Relaxed crystal structures

Rb2PuF6 (R-3m), relaxed in r2SCAN+rVV10:
{"group": "R-3m", "cell": {"a": 7.293, "c": 18.289}, "sites": [["Rb", "6c", 0, 0, 0.2061], ["Pu", "3a", 0, 0, 0], ["F", "18h", 0.1318, 0.8682, 0.9248]]}

Ba2NiF6 (I4/mmm), relaxed in r2SCAN+rVV10:
{"group": "I4/mmm", "cell": {"a": 4.052, "c": 15.964}, "sites": [["Ba", "4e", 0, 0, 0.3508], ["Ni", "2a", 0, 0, 0], ["F", "4c", 0, 0.5, 0], ["F", "4e", 0, 0, 0.1209], ["F", "4d", 0, 0.5, 0.25]]}

Zn2NiF6 (P-31m), relaxed in r2SCAN+rVV10:
{"group": "P-31m", "cell": {"a": 5.109, "c": 4.361}, "sites": [["Zn", "2d", "1/3", "2/3", 0.5], ["Ni", "1a", 0, 0, 0], ["F", "6k", 0.3303, 0, 0.2531]]}

Li2ZrF6 (P-31m), relaxed in r2SCAN+rVV10:
{"group": "P-31m", "cell": {"a": 4.92, "c": 4.624}, "sites": [["Li", "2d", "1/3", "2/3", 0.5], ["Zr", "1a", 0, 0, 0], ["F", "6k", 0.3322, 0, 0.2573]]}

Ni2PdF6 (P-31m), relaxed in r2SCAN+rVV10:
{"group": "P-31m", "cell": {"a": 5.144, "c": 4.607}, "sites": [["Ni", "2d", "1/3", "2/3", 0.5], ["Pd", "1a", 0, 0, 0], ["F", "6k", 0.3493, 0, 0.2677]]}

NiF2 (P-31m), relaxed in r2SCAN+rVV10:
{"group": "P-31m", "cell": {"a": 5.028, "c": 4.374}, "sites": [["Ni", "2d", "1/3", "2/3", 0.5], ["Ni", "1a", 0, 0, 0], ["F", "6k", 0.3328, 0, 0.2542]]}

CoF2 (Fm-3m), relaxed in r2SCAN+rVV10:
{"group": "Fm-3m", "cell": {"a": 4.946}, "sites": [["Co", "4a", 0, 0, 0], ["F", "8c", 0.25, 0.25, 0.25]]}

ZnCo2F6 (Immm), relaxed in r2SCAN+rVV10:
{"group": "Immm", "cell": {"a": 3.502, "b": 10.501, "c": 4.953}, "sites": [["Zn", "2a", 0, 0, 0], ["Co", "4g", 0, 0.3333, 0], ["F", "4j", 0.5, 0, 0.2509], ["F", "8l", 0, 0.167, 0.2503]]}

Co2MnF6 (Immm), relaxed in r2SCAN+rVV10:
{"group": "Immm", "cell": {"a": 3.544, "b": 10.625, "c": 5.015}, "sites": [["Mn", "2a", 0, 0, 0], ["Co", "4g", 0, 0.3322, 0], ["F", "4j", 0.5, 0, 0.2575], ["F", "8l", 0, 0.1697, 0.2538]]}

CdCo2F6 (Immm), relaxed in r2SCAN+rVV10:
{"group": "Immm", "cell": {"a": 3.61, "b": 10.727, "c": 5.116}, "sites": [["Cd", "2a", 0, 0, 0], ["Co", "4g", 0, 0.331, 0], ["F", "4j", 0.5, 0, 0.2678], ["F", "8l", 0, 0.1734, 0.259]]}

Zn2BeF6 (P-31m), relaxed in r2SCAN+rVV10:
{"group": "P-31m", "cell": {"a": 4.875, "c": 4.178}, "sites": [["Zn", "2d", "1/3", "2/3", 0.5], ["Be", "1a", 0, 0, 0], ["F", "6k", 0.304, 0, 0.2366]]}

ZnMn2F6 (Immm), relaxed in r2SCAN+rVV10:
{"group": "Immm", "cell": {"a": 3.608, "b": 10.734, "c": 5.088}, "sites": [["Zn", "2a", 0, 0, 0], ["Mn", "4g", 0, 0.3346, 0], ["F", "4j", 0.5, 0, 0.2432], ["F", "8l", 0, 0.1635, 0.2464]]}

ZnNi2F6 (P-31m), relaxed in r2SCAN+rVV10:
{"group": "P-31m", "cell": {"a": 5.055, "c": 4.412}, "sites": [["Ni", "2d", "1/3", "2/3", 0.5], ["Zn", "1a", 0, 0, 0], ["F", "6k", 0.3356, 0, 0.2561]]}
